Relaxed structures: Pm-3m BaMoO3(110) on Ia-3 La2O3(110)

4 cells of BaMoO3(110) on 1 of La2O3(110), with [1-1-2] along [1-1-1]; the film is strained by −0.6% and −0.6% in the plane and +0.5% along its normal. The learned potential PET-MAD placed the film on the substrate, for up to three pairs of terminations. DFT then relaxed up to 6 Å on each side of the interface, with the rest of the substrate held and the rest of the film rigid, and the same atoms of each slab alone.

The interface (20 Ba, 40 La, 20 Mo and 120 O atoms), relaxed in r2SCAN+rVV10:
200
Lattice="9.8162 0 0 -3.2721 9.2548 0 0 0 48" pbc="T T F"
O 0.89 4.561 6.913
La 4.711 0.272 6.97
O 4.1 2.507 6.981
O 7.115 6.402 7.113
La 1.665 2.4 7.201
La 4.948 6.988 7.174
O 2.652 7.501 7.193
La -1.365 4.477 7.36
O 2.568 0.045 7.525
O -0.659 2.122 7.451
La 1.816 5.771 8.69
O 5.627 0.937 8.943
O 4.325 5.663 8.897
O 5.628 8.332 8.857
La -1.796 7.83 8.98
La 4.753 3.272 9.077
O 2.262 3.368 9.221
O 7.13 3.611 9.172
O -0.551 5.779 9.173
La 8.031 1.32 9.287
O 2.236 6.903 10.836
O -0.788 9.168 10.771
La 4.723 7.082 10.869
O -0.532 2.456 10.994
La 4.898 0.006 11.074
La -1.616 4.638 11.074
O 7.094 6.813 11.124
La 1.826 2.185 11.285
O 4.312 2.358 11.284
O 7.343 0.053 11.367
La -1.45 7.966 12.825
O 7.095 3.458 12.896
O 4.314 5.945 12.911
O -0.551 5.642 12.986
La 8.367 1.421 13.054
O 2.231 3.675 13.122
La 1.822 6.048 13.054
O 0.895 0.901 13.211
O 0.895 8.362 13.197
La 4.722 3.602 13.282
La 7.994 4.759 14.829
O -2.488 7.166 14.847
O 4.167 9.246 14.757
O 4.056 2.019 14.968
La 1.636 2.314 15.058
O -0.784 2.609 15.147
La 4.908 6.941 15.058
O 2.488 6.716 15.268
La 1.822 9.123 15.286
O 5.649 4.636 15.358
La 8.367 1.025 16.833
O 2.377 3.726 16.904
O -0.895 5.52 16.919
O 1.041 0.953 16.993
La 4.722 3.207 17.061
La -1.823 7.834 17.061
O 0.551 8.241 17.129
O 5.993 1.169 17.219
O 5.503 7.937 17.204
La 1.45 5.916 17.29
La 1.45 2.446 18.837
O 5.76 4.558 18.765
O 8.775 2.271 18.854
O 2.721 7.071 18.975
La 4.908 0 19.065
La -1.636 4.627 19.065
O 3.823 2.184 19.155
La 5.095 6.809 19.293
O -2.231 6.984 19.276
O 0.784 4.697 19.365
La 5.088 3.335 20.849
O 1.056 1.324 20.941
O 0.55 8.098 20.929
O 5.987 1.007 21.045
La 8.367 1.417 21.045
La 1.826 6.052 21.066
O 5.507 8.311 21.114
O 7.436 3.737 21.197
O 4.161 5.531 21.22
La -1.829 8.238 21.278
O 0.923 4.586 22.788
La 4.709 0.124 22.905
O 4.03 2.519 22.859
O 7.327 6.676 22.988
La 4.893 6.945 23.093
La 1.616 2.291 23.151
O 2.463 7.255 23.155
O 9.03 2.018 23.265
La -1.465 4.503 23.297
O -0.903 9.236 23.413
O 4.204 5.523 24.802
La 1.801 5.595 24.8
O 7.096 3.465 24.913
La 4.709 3.25 25.022
La -1.8 7.858 25.027
O 5.662 8.275 25.017
O 5.509 0.884 25.147
La 7.851 1.214 25.134
O -0.612 5.822 25.229
O 2.223 3.264 25.327
O 8.986 2.058 27.019
O 2.162 6.739 26.966
O -0.969 9.06 27.004
O 5.589 4.431 27.099
Ba 4.782 6.851 27.074
Ba 8.168 4.464 27.267
Ba 1.633 2.224 27.837
Ba 1.534 9.227 27.768
O 6.463 2.252 28.418
O 3.244 4.626 28.446
O -0.106 6.837 28.449
O 6.381 9.069 28.413
Mo 8.199 1.043 28.526
Mo 1.632 5.81 28.517
Mo -1.678 7.975 28.497
Mo 4.957 3.515 28.554
O 0.753 4.577 29.747
O 2.333 0.06 29.769
O 4.019 2.26 29.762
O 8.892 2.369 29.789
O 7.275 6.838 29.773
O 3.998 9.181 29.774
O 2.353 6.886 29.893
O 5.588 4.537 30.011
Mo 3.192 1.137 31.161
O 1.55 2.3 31.197
Ba 6.492 2.277 31.247
Mo -0.084 3.467 31.158
O 8.108 4.618 31.25
Mo 6.475 5.775 31.224
Ba -0.076 6.923 31.241
Mo 3.207 8.076 31.203
O 1.552 9.223 31.194
Ba 6.482 9.23 31.232
Ba 3.192 4.602 31.254
O 4.84 6.927 31.254
O 4.02 2.292 32.626
O 8.923 2.287 32.647
O 0.746 4.611 32.629
O 7.297 6.938 32.64
O -0.898 9.232 32.642
O 4.015 9.24 32.639
O 5.659 4.614 32.711
O 2.374 6.918 32.68
Mo 8.101 1.128 34.073
Ba 1.557 2.285 34.073
O 6.465 2.285 34.073
Mo 4.829 3.442 34.073
O 3.193 4.599 34.073
Ba 8.101 4.599 34.073
Mo 1.557 5.755 34.073
O -0.079 6.912 34.073
Ba 4.829 6.912 34.073
Mo -1.715 8.069 34.073
Ba 1.557 9.226 34.073
O 6.465 9.226 34.073
O 4.011 2.285 35.506
O 8.919 2.285 35.506
O 0.739 4.599 35.506
O 5.647 4.599 35.506
O 2.375 6.912 35.506
O 7.283 6.912 35.506
O -0.897 9.226 35.506
O 4.011 9.226 35.506
Mo 3.196 1.133 36.945
Ba 6.449 2.264 36.927
Mo -0.076 3.446 36.945
Ba 3.177 4.578 36.927
Mo 6.468 5.76 36.945
Ba -0.095 6.892 36.927
Mo 3.196 8.074 36.945
Ba 6.449 9.205 36.927
O 1.559 2.288 36.963
O 8.103 4.602 36.963
O 4.831 6.916 36.963
O 1.559 9.229 36.963
O 8.884 2.228 38.281
O 5.612 4.541 38.281
O 2.34 6.855 38.281
O -0.932 9.169 38.281
O 3.988 2.254 38.424
O 0.716 4.568 38.424
O 7.26 6.882 38.424
O 3.988 9.195 38.424
Mo 8.204 1.272 39.816
O 6.473 2.296 39.777
Mo 4.932 3.586 39.816
O 3.201 4.61 39.777
Mo 1.66 5.899 39.816
O -0.071 6.924 39.777
Mo -1.612 8.213 39.816
O 6.473 9.237 39.777
Ba 4.869 0.028 39.881
Ba 1.597 2.341 39.881
Ba 8.142 4.655 39.881
Ba 4.869 6.969 39.881
O 8.899 2.262 41.117
O 5.627 4.576 41.117
O 2.355 6.889 41.117
O -0.917 9.203 41.117

The strained slab of Pm-3m BaMoO3(110) alone (20 Ba, 20 Mo and 60 O atoms), relaxed in r2SCAN+rVV10:
100
Lattice="9.8162 0 0 -3.2721 9.2548 0 0 0 28" pbc="T T F"
O 8.97 2.308 7.014
O 5.698 4.622 7.015
O 2.426 6.936 7.015
O -0.846 9.249 7.015
Ba 4.913 0.041 8.175
Ba 1.641 2.355 8.175
Ba -1.631 4.669 8.175
Ba 4.913 6.982 8.175
Mo 8.241 1.277 8.28
O 6.513 2.304 8.284
Mo 4.968 3.59 8.28
O 3.241 4.617 8.284
Mo 1.696 5.904 8.28
O -0.031 6.931 8.284
Mo -1.576 8.218 8.28
O 6.513 9.245 8.284
O 4.048 2.288 9.653
O 0.776 4.602 9.653
O 7.32 6.915 9.653
O 4.048 9.229 9.653
O 8.931 2.253 9.845
O 5.659 4.566 9.845
O 2.387 6.88 9.845
O -0.885 9.194 9.845
O 4.897 0.019 11.109
Ba 9.795 0.004 11.148
Mo 3.265 1.181 11.124
O 1.625 2.333 11.109
Ba 6.523 2.318 11.148
Mo -0.007 3.494 11.124
Ba 3.251 4.632 11.148
O 8.169 4.646 11.109
Mo 6.537 5.808 11.124
Ba -0.021 6.946 11.148
O 4.897 6.96 11.109
Mo 3.265 8.122 11.124
O 2.439 0.013 12.601
O 7.347 0.014 12.552
O 4.075 2.327 12.552
O 8.983 2.326 12.601
O 0.803 4.641 12.552
O 5.711 4.64 12.601
O 2.439 6.954 12.601
O 7.347 6.955 12.552
Mo 8.152 1.152 13.996
Ba 1.608 2.309 13.996
O 6.516 2.309 13.996
Mo 4.88 3.466 13.996
O 3.244 4.623 13.996
Ba 8.152 4.623 13.996
Mo 1.608 5.779 13.996
O -0.028 6.936 13.996
Ba 4.88 6.936 13.996
Mo -1.664 8.093 13.996
Ba 1.608 9.25 13.996
O 6.516 9.25 13.996
O 4.062 2.309 15.429
O 8.97 2.309 15.429
O 0.79 4.623 15.429
O 5.698 4.623 15.429
O 2.426 6.936 15.429
O 7.334 6.936 15.429
O -0.846 9.25 15.429
O 4.062 9.25 15.429
Mo 3.247 1.157 16.869
O 1.611 2.312 16.886
Ba 6.5 2.288 16.851
Mo -0.025 3.47 16.869
Ba 3.228 4.602 16.851
O 8.155 4.626 16.886
Mo 6.519 5.784 16.869
Ba -0.044 6.916 16.851
O 4.883 6.94 16.886
Mo 3.247 8.098 16.869
Ba 6.5 9.229 16.851
O 1.611 9.254 16.886
O 8.935 2.252 18.204
O 5.663 4.565 18.204
O 2.391 6.879 18.204
O -0.881 9.193 18.204
O 4.04 2.278 18.347
O 0.767 4.592 18.347
O 7.312 6.906 18.347
O 4.039 9.22 18.347
O 9.797 0.007 19.7
Mo 8.256 1.296 19.739
O 6.525 2.32 19.7
Mo 4.983 3.61 19.739
O 3.253 4.634 19.7
Mo 1.711 5.923 19.739
O -0.019 6.948 19.7
Mo -1.561 8.237 19.739
Ba 4.921 0.051 19.805
Ba 1.649 2.365 19.805
Ba -1.623 4.679 19.805
Ba 4.921 6.993 19.805
O 8.951 2.286 21.041
O 5.678 4.6 21.041
O 2.407 6.913 21.041
O -0.866 9.227 21.041

The interface (20 Ba, 40 La, 20 Mo and 120 O atoms), relaxed in r2SCAN+rVV10:
200
Lattice="9.8162 0 0 -3.2721 9.2548 0 0 0 48" pbc="T T F"
O 5.573 0.933 6.943
La 1.867 5.608 6.893
O 5.866 8.563 6.989
La 4.71 3.201 7.133
O 4.21 5.542 7.076
La -1.835 7.83 7.1
O -0.43 5.976 7.184
La 7.859 1.274 7.295
O 2.182 3.456 7.296
O 6.941 3.511 7.39
O -0.828 9.176 8.608
La 4.751 7.072 8.691
O 2.235 6.875 8.773
O -0.577 2.401 8.918
La -1.573 4.601 8.914
O 7.155 6.83 9.014
La 1.604 9.248 8.965
La 1.767 2.192 9.226
O 4.268 2.349 9.246
O 7.274 0.117 9.261
O 7.106 3.474 10.837
O 4.337 5.976 10.826
La -1.453 7.955 10.804
O -0.543 5.659 10.947
La 8.341 1.429 11.002
La 1.822 6.041 11.003
O 2.224 3.686 11.075
O 0.866 8.359 11.139
O 0.886 0.883 11.154
La 4.739 3.617 11.211
O 4.167 9.246 12.683
La 7.994 4.759 12.755
O -2.488 7.166 12.773
O 4.056 2.019 12.894
La 1.636 2.314 12.984
La 4.908 6.941 12.984
O -0.784 2.609 13.073
O 2.488 6.716 13.194
La 1.822 9.123 13.212
O 5.649 4.636 13.284
La 8.367 1.025 14.759
O 2.377 3.726 14.83
O -0.895 5.52 14.845
O 1.041 0.953 14.919
La 4.722 3.207 14.987
La -1.823 7.834 14.987
O 5.993 1.169 15.145
O 5.503 7.937 15.13
O 0.551 8.241 15.055
La 1.45 5.916 15.216
O 5.76 4.558 16.691
O 8.775 2.271 16.78
La 1.45 2.446 16.763
O 2.721 7.071 16.902
La 4.908 0 16.991
La -1.636 4.627 16.991
O 3.823 2.184 17.081
La 5.095 6.809 17.22
O -2.231 6.984 17.202
O 0.784 4.697 17.291
La 5.095 3.339 18.767
O 0.551 8.085 18.837
O 5.993 1.014 18.927
O 1.041 1.318 18.852
La 8.367 1.421 18.995
La 1.822 6.048 18.995
O 7.439 3.735 19.138
O 5.503 8.302 19.063
O 4.167 5.529 19.152
La -1.823 8.23 19.223
O 0.864 4.608 20.68
La 4.721 0.141 20.782
O 4.058 2.54 20.802
O 7.323 6.649 20.933
La 1.632 2.304 20.997
La 4.908 6.944 21.007
O 2.497 7.245 21.058
O 9.012 2.079 21.229
La -1.454 4.487 21.213
O 2.37 0.006 21.335
La 1.827 5.667 22.754
O 5.638 0.923 22.887
O 4.316 5.568 22.925
O 5.619 8.335 22.912
La 4.71 3.209 23.055
O 2.258 3.295 23.134
O 7.089 3.634 23.125
La -1.855 7.828 23.073
O -0.569 5.793 23.17
La 8.012 1.279 23.315
O 2.259 7.052 24.533
O -0.491 2.551 24.804
La 4.635 7.075 24.788
O -0.878 9.248 24.768
La 8.169 4.61 24.893
La 1.621 9.218 24.958
La 1.84 2.175 25.147
O 7.051 6.717 25.122
O 4.283 2.421 25.337
O 7.289 0.076 25.378
O 7.329 3.789 27.082
O 4.211 6.072 27.081
Ba -1.689 8.092 27.101
O 0.801 1.268 27.209
O 0.909 8.279 27.163
Ba 8.076 1.3 27.502
Ba 4.769 3.518 27.758
Ba 1.622 5.91 28.342
O -0.012 3.56 28.443
O 3.252 1.224 28.524
O 6.53 5.931 28.533
Mo 4.767 0.011 28.635
Mo 1.471 2.363 28.594
Mo 8.044 4.725 28.562
Mo 4.831 6.992 28.586
O 3.224 8.206 28.569
O 5.698 1.263 29.853
O 2.401 3.577 29.854
O -0.841 5.875 29.876
O 5.712 8.204 29.86
O 7.422 3.52 29.977
O 4.062 5.902 29.981
O 0.9 1.192 30.051
O 0.834 8.2 30.057
Mo 9.79 0.027 31.286
O 8.158 1.195 31.325
Mo 6.515 2.354 31.271
Ba -0.053 3.494 31.345
O 4.876 3.522 31.292
Mo 3.238 4.656 31.301
O 1.595 5.826 31.301
Ba 6.502 5.83 31.327
Mo -0.066 6.972 31.322
Ba 3.231 1.209 31.351
O -1.685 8.117 31.369
Ba 3.255 8.17 31.36
O 5.685 1.198 32.73
O 2.416 3.509 32.736
O -0.857 5.809 32.744
O 5.677 8.132 32.737
O 0.777 1.191 32.797
O 7.323 3.513 32.774
O 4.054 5.825 32.779
O 0.777 8.131 32.801
Mo 4.881 0.055 34.181
O 3.245 1.212 34.181
Ba 8.153 1.212 34.181
Mo 1.609 2.368 34.181
O -0.027 3.525 34.181
Ba 4.881 3.525 34.181
Mo 8.153 4.682 34.181
Ba 1.609 5.839 34.181
O 6.517 5.839 34.181
Mo 4.881 6.996 34.181
Ba -1.663 8.153 34.181
O 3.245 8.153 34.181
O 0.791 1.212 35.614
O 5.699 1.212 35.614
O 2.427 3.525 35.614
O 7.335 3.525 35.614
O -0.845 5.839 35.614
O 4.063 5.839 35.614
O 0.791 8.153 35.614
O 5.699 8.153 35.614
Ba 3.259 1.233 37.035
Ba -0.013 3.547 37.035
Ba 6.531 5.861 37.035
Ba 3.259 8.175 37.035
Mo 9.786 0.05 37.054
O 8.15 1.208 37.071
Mo 6.514 2.364 37.054
O 4.878 3.522 37.071
Mo 3.242 4.678 37.054
O 1.606 5.835 37.071
Mo -0.031 6.991 37.054
O -1.666 8.149 37.071
O 0.833 1.264 38.389
O 7.377 3.577 38.389
O 4.105 5.891 38.389
O 0.833 8.205 38.389
O 5.72 1.243 38.532
O 2.448 3.557 38.532
O -0.824 5.87 38.532
O 5.72 8.184 38.532
O 3.237 1.2 39.885
Mo 1.508 2.223 39.924
O -0.035 3.513 39.885
Mo 8.052 4.537 39.924
O 6.509 5.827 39.885
Mo 4.78 6.851 39.924
O 3.237 8.141 39.885
Mo 1.508 9.164 39.924
Ba 8.113 1.154 39.989
Ba 4.841 3.468 39.989
Ba 1.569 5.782 39.989
Ba -1.703 8.095 39.989
O 0.806 1.238 41.225
O 7.35 3.551 41.225
O 4.078 5.865 41.225
O 0.806 8.179 41.225
